Relaxed surfaces of MnAlTi (Imma)

Miller indices refer to the conventional cell with roughly a = 5.1 Å, b = 5.0 Å, c = 7.1 Å. A slab's termination, or an adsorbate's site, needn't be the most stable one. Unless it was free, the lattice is the bulk crystal's, which may come from another functional.

A (101) slab (6 Al, 6 Mn and 6 Ti atoms, net moment 11 μB), relaxed in r2SCAN with the first 6 atoms held:
18
Lattice="5.145 0 0 2.5725 4.349 0 0 0 25.5158" pbc="T T F"
Mn 2.572 1.396 11.469
Mn 5.145 1.396 11.469
Al 3.859 3.57 11.469
Ti 6.431 3.545 13.01
Al 3.859 2.094 13.528
Ti 1.286 0.643 14.047
Al 6.431 2.178 7.282
Mn 5.163 4.322 7.378
Mn 7.699 4.322 7.378
Ti 3.859 2.142 8.909
Al 1.286 0.736 9.424
Ti 6.431 3.549 9.966
Al 3.859 0.552 15.567
Mn 2.573 2.759 15.627
Mn 5.144 2.759 15.627
Ti 1.286 0.64 17.003
Ti 3.859 2.144 17.784
Al 6.431 3.535 17.812

A (211) slab (20 Al, 20 Mn and 20 Ti atoms, net moment 37.3 μB), relaxed in r2SCAN:
60
Lattice="5.0529 0 0 -0.4022 16.8563 0 0 0 25.5207" pbc="T T F"
Mn 3.733 1.86 7.373
Al 4.947 3.932 8.249
Mn 2.463 3.94 8.314
Al 3.437 16.399 8.287
Al 1.06 8.31 8.369
Al 2.271 12.161 8.403
Ti 3.617 6.634 8.488
Mn -0.212 12.147 8.455
Ti 0.934 14.843 8.51
Ti 1.274 1.177 8.831
Ti 3.561 9.62 9.066
Mn 1.118 5.886 9.419
Mn 3.502 14.174 9.463
Ti 3.747 1.956 10.28
Al 1.136 3.542 10.5
Mn 4.771 7.76 10.528
Ti 1.006 10.417 10.451
Mn 2.085 16.114 10.5
Al 4.597 16.148 10.607
Al 2.221 7.789 10.663
Al 3.485 11.962 10.67
Ti 3.67 5.093 10.825
Ti 0.981 13.448 10.922
Mn 1.237 1.232 11.604
Mn 3.553 9.667 11.753
Ti 1.07 5.797 12.432
Ti 3.416 14.226 12.534
Al 2.441 3.172 12.681
Mn 4.968 3.16 12.676
Al 3.611 7.376 12.76
Al -0.271 11.58 12.84
Mn 2.255 11.593 12.845
Al 0.884 15.804 12.76
Ti 3.807 0.526 12.986
Ti 1.1 8.956 13.089
Mn 3.67 5.085 13.768
Mn 0.933 13.521 13.917
Ti 1.189 1.305 14.598
Ti 3.553 9.659 14.696
Al 3.738 2.791 14.85
Al -0.051 6.963 14.858
Al 2.224 15.46 14.914
Mn 2.452 6.993 14.992
Al 1.034 11.211 15.02
Mn -0.317 15.494 15.021
Ti 1.164 4.335 15.07
Ti 3.476 12.797 15.241
Mn 3.72 0.578 16.058
Mn 1.052 8.867 16.102
Ti 3.662 5.132 16.455
Ti 0.896 13.575 16.689
Ti 3.606 8.118 17.033
Ti 0.834 16.766 17.011
Mn 2.382 2.606 17.066
Al 4.952 2.591 17.117
Al 1.11 6.442 17.152
Mn 4.76 10.813 17.206
Al 3.384 15.209 17.234
Al 2.276 10.82 17.271
Mn 3.49 12.892 18.148

A (011) slab (6 Al, 6 Mn and 6 Ti atoms, net moment 12.1 μB), relaxed in r2SCAN with the first 6 atoms held:
18
Lattice="5.0529 0 0 -2.5112 4.3847 0 0 0 25.6158" pbc="T T F"
Al 2.379 0.085 11.51
Mn 1.124 2.278 11.51
Al 3.65 2.278 11.51
Ti 4.874 0.104 13.074
Mn -0.186 3.037 13.59
Ti 2.319 1.585 14.106
Al 1.247 0.717 7.335
Al 2.539 2.946 7.335
Mn 3.802 0.725 7.41
Ti -0.051 2.959 8.985
Mn 2.424 1.524 9.426
Ti 4.946 0.062 9.926
Al -0.218 1.578 15.647
Al 1.064 3.79 15.647
Mn -1.456 3.773 15.737
Ti 2.246 1.627 17.127
Mn 4.722 0.192 17.913
Ti -0.353 3.134 17.995

A (010) slab (10 Al, 10 Mn and 10 Ti atoms, net moment 20 μB), relaxed in r2SCAN with the first 12 atoms held:
30
Lattice="5.0681 0 0 0 7.069 0 0 0 26.2762" pbc="T T F"
Ti 2.534 0.89 11.209
Ti 0 2.644 11.209
Al 1.267 5.302 11.209
Al 3.801 5.302 11.209
Mn 0 0 12.495
Mn 2.534 3.534 12.495
Al 1.267 1.767 13.781
Al 3.801 1.767 13.781
Ti 0 4.424 13.781
Ti 2.534 6.179 13.781
Mn 0 0 15.067
Mn 2.534 3.534 15.067
Mn 2.534 4.067 7.248
Mn 0 6.536 7.248
Al 1.267 1.767 8.528
Al 3.801 1.767 8.528
Ti 0 4.371 8.82
Ti 2.534 6.233 8.82
Mn 0 0.003 9.875
Mn 2.534 3.531 9.875
Al 1.267 5.302 16.305
Al 3.801 5.302 16.305
Ti 2.534 0.886 16.373
Ti 0 2.648 16.373
Mn 2.534 3.616 17.727
Mn 0 6.988 17.727
Ti 0 4.374 18.667
Ti 2.534 6.23 18.667
Al 1.267 1.767 18.952
Al 3.801 1.767 18.952

A (110) slab (6 Al, 6 Mn and 6 Ti atoms, net moment 11.2 μB), relaxed in r2SCAN with the first 6 atoms held:
18
Lattice="5.0529 0 0 0.1082 5.0517 0 0 0 24.6291" pbc="T T F"
Mn 2.542 2.488 10.961
Al 2.596 5.014 10.961
Ti 5.09 3.737 11.863
Mn 1.232 1.206 12.766
Al 3.758 1.206 12.766
Ti 2.535 3.727 13.668
Mn 5.008 0.065 7.289
Al 5.064 2.502 7.312
Ti 2.561 1.289 8.441
Mn 3.812 3.786 9.115
Al 1.28 3.783 9.161
Ti 5.052 1.28 10.095
Al 5.055 2.541 14.521
Mn 5.082 5.048 14.642
Ti 2.456 1.147 15.37
Mn 3.76 3.671 16.429
Al 1.273 3.665 16.477
Ti 4.963 1.108 16.895

A (103) slab (20 Al, 20 Mn and 20 Ti atoms, net moment 36 μB), relaxed in r2SCAN:
60
Lattice="5.145 0 0 0 16.7674 0 0 0 25.3834" pbc="T T F"
Al 1.286 14.042 7.291
Mn 0.024 15.921 8.319
Mn 2.549 15.921 8.319
Al 3.859 3.764 8.397
Al 1.286 11.776 8.355
Ti 1.286 2.075 8.509
Mn 2.598 7.283 8.484
Mn 5.12 7.283 8.484
Ti 3.859 10.219 8.58
Ti 3.859 13.286 8.699
Ti 1.286 4.909 9.02
Al 3.859 1.207 9.359
Al 1.286 9.399 9.453
Ti 1.286 14.022 10.252
Mn 2.578 3.047 10.536
Mn 5.14 3.047 10.536
Ti 3.859 5.665 10.458
Mn 0.004 11.323 10.5
Mn 2.568 11.323 10.5
Al 3.859 15.591 10.48
Ti 1.286 0.351 10.731
Al 1.286 7.183 10.696
Ti 3.859 8.656 10.884
Al 3.859 13.234 11.559
Al 1.286 4.875 11.779
Ti 3.859 1.088 12.328
Ti 1.286 9.476 12.439
Mn 0.002 15.148 12.579
Mn 2.57 15.148 12.579
Al 1.286 2.576 12.692
Al 3.859 10.96 12.692
Mn 0.002 6.772 12.804
Mn 2.57 6.772 12.804
Ti 1.286 12.444 12.944
Ti 3.859 4.064 13.055
Al 1.286 0.278 13.605
Al 3.859 8.686 13.824
Ti 3.859 13.264 14.5
Ti 1.286 4.802 14.652
Al 1.286 14.737 14.688
Mn 2.578 2.105 14.848
Mn 5.14 2.105 14.848
Al 3.859 6.329 14.904
Mn 0.004 10.597 14.884
Mn 2.568 10.597 14.884
Ti 3.859 16.255 14.926
Ti 1.286 7.898 15.131
Al 1.286 12.521 15.93
Al 3.859 3.946 16.025
Ti 1.286 0.244 16.363
Ti 3.859 8.634 16.684
Ti 3.859 11.701 16.803
Ti 1.286 3.078 16.874
Mn 2.598 14.637 16.9
Mn 5.12 14.637 16.9
Al 3.859 1.389 16.986
Al 1.286 10.144 17.029
Mn 0.024 5.999 17.064
Mn 2.549 5.999 17.064
Al 1.286 7.878 18.092

A (121) slab (20 Al, 20 Mn and 20 Ti atoms, net moment 38 μB), relaxed in r2SCAN:
60
Lattice="5.0529 0 0 0.2469 16.7191 0 0 0 25.6095" pbc="T T F"
Al 2.471 1.424 7.362
Al 3.731 3.421 8.326
Mn 1.261 3.428 8.372
Mn 5.117 7.964 8.401
Al 1.337 11.626 8.411
Mn 2.724 15.919 8.371
Ti 2.552 6.232 8.462
Mn 3.93 11.6 8.455
Ti 5.245 14.404 8.471
Ti 4.997 0.771 8.783
Ti 2.566 9.136 9.039
Al 5.025 5.391 9.442
Al 2.652 13.601 9.532
Ti 2.419 1.537 10.308
Mn 4.955 3.029 10.543
Mn 3.674 7.254 10.549
Ti 5.054 9.929 10.46
Mn 1.299 15.535 10.529
Al 1.144 7.276 10.706
Mn 2.547 11.352 10.666
Al 3.825 15.569 10.662
Ti 2.444 4.63 10.801
Ti 5.125 12.913 10.92
Al 4.937 0.742 11.679
Al 2.513 9.114 11.839
Ti 4.958 5.361 12.457
Ti 2.559 13.69 12.537
Al 1.141 2.669 12.736
Mn 3.663 2.661 12.722
Mn 2.464 6.854 12.805
Mn 5.114 15.213 12.805
Mn 1.265 11.047 12.887
Al 3.787 11.038 12.874
Ti 2.369 0.017 13.072
Ti 5.023 8.347 13.153
Al 2.415 4.593 13.771
Al 5.044 12.965 13.931
Ti 4.856 0.794 14.69
Ti 2.484 9.077 14.809
Mn 2.381 2.355 14.943
Al 3.784 6.431 14.903
Al 1.35 14.857 14.947
Ti 4.927 3.779 15.15
Mn 1.254 6.453 15.06
Mn 5.026 10.678 15.066
Mn 3.876 14.892 15.081
Ti 2.509 12.17 15.302
Al 2.276 0.107 16.077
Al 4.956 8.316 16.168
Ti 2.362 4.571 16.57
Ti 4.984 12.937 16.826
Ti 2.377 7.475 17.148
Ti 4.983 16.022 17.139
Mn 0.998 2.107 17.155
Al 3.591 2.082 17.199
Mn 4.864 5.744 17.208
Mn 3.667 10.279 17.238
Mn 2.451 14.508 17.239
Al 1.197 10.286 17.283
Al 2.457 12.283 18.248

A (112) slab (10 Al, 10 Mn and 10 Ti atoms, net moment 19.5 μB), relaxed in r2SCAN with the first 12 atoms held:
30
Lattice="5.0529 0 0 0.0776 7.2215 0 0 0 26.0703" pbc="T T F"
Ti 2.613 0.943 11.143
Ti 0.115 2.748 11.134
Al 1.403 5.456 11.139
Mn 3.929 5.456 11.139
Mn 0.108 0.053 12.401
Al 2.673 3.664 12.401
Mn 1.418 1.872 13.664
Al 3.944 1.872 13.664
Ti 0.179 4.58 13.669
Ti 2.734 6.385 13.66
Al 0.162 0.08 14.927
Mn 2.728 3.691 14.927
Mn 0.174 6.723 7.297
Al 2.447 4.121 7.411
Al 3.804 1.822 8.397
Mn 1.293 1.839 8.489
Ti 5.086 4.464 8.827
Ti 2.646 6.376 8.808
Al 0.037 0.069 9.867
Mn 2.623 3.602 9.87
Al 1.517 5.494 16.105
Ti 2.712 1.026 16.172
Ti 0.212 2.821 16.201
Mn 4.029 5.495 16.231
Mn 0.25 0.025 17.546
Al 2.769 3.715 17.51
Ti 0.188 4.711 18.414
Ti 2.809 6.502 18.364
Al 4.055 1.849 18.734
Mn 1.505 1.889 18.775

A (013) slab (20 Al, 20 Mn and 20 Ti atoms, net moment 39 μB), relaxed in r2SCAN:
60
Lattice="8.8585 0 0 2.8996 9.7127 0 0 0 25.4116" pbc="T T F"
Mn 5.245 9.009 7.36
Mn 5.688 3.577 8.313
Ti 6.684 0.637 8.365
Al 0.72 1.1 8.359
Al 1.598 3.514 8.394
Ti 8.251 5.499 8.377
Al 2.327 5.888 8.415
Mn 7.477 8.349 8.358
Al 2.899 8.391 8.37
Ti 3.715 1.377 8.898
Ti 5.227 6.524 8.91
Mn 8.149 2.906 9.404
Mn 9.649 7.63 9.524
Ti 3.742 4.171 10.329
Ti 5.211 9.026 10.321
Mn 1.549 2.169 10.53
Al 5.968 2.199 10.549
Al 6.675 4.613 10.54
Mn 3.064 7.038 10.528
Al 7.466 7.037 10.625
Al 8.202 9.436 10.624
Ti 8.209 0.204 10.794
Ti 9.665 5.041 10.802
Mn 3.793 1.484 11.624
Mn 5.273 6.385 11.639
Ti 8.233 2.83 12.442
Ti 9.714 7.678 12.425
Al 1.59 0.844 12.709
Mn 6.044 0.906 12.71
Al 2.334 3.27 12.706
Mn 7.482 5.634 12.702
Al 3.077 5.696 12.702
Al 3.783 8.127 12.706
Ti 5.292 3.711 12.97
Ti 6.711 8.575 12.987
Mn 8.253 0.156 13.772
Mn 9.733 5.056 13.788
Ti 3.861 1.5 14.61
Ti 5.316 6.336 14.617
Al 8.224 6.817 14.787
Al 8.959 9.216 14.787
Al 6.851 1.927 14.872
Al 7.558 4.342 14.862
Mn 3.118 4.371 14.882
Mn 4.503 9.215 14.883
Ti 0.926 2.369 15.083
Ti 2.356 7.227 15.09
Mn 6.777 8.623 15.888
Mn 5.377 3.634 16.008
Ti 8.299 0.017 16.502
Ti 9.811 5.163 16.513
Al 2.341 0.652 16.997
Ti 5.275 1.042 17.034
Al 3.07 3.026 17.018
Ti 6.842 5.903 17.047
Al 4.668 7.862 17.042
Mn 7.838 2.963 17.098
Al 3.947 5.44 17.053
Mn 8.949 7.904 17.054
Mn 2.322 7.244 18.052
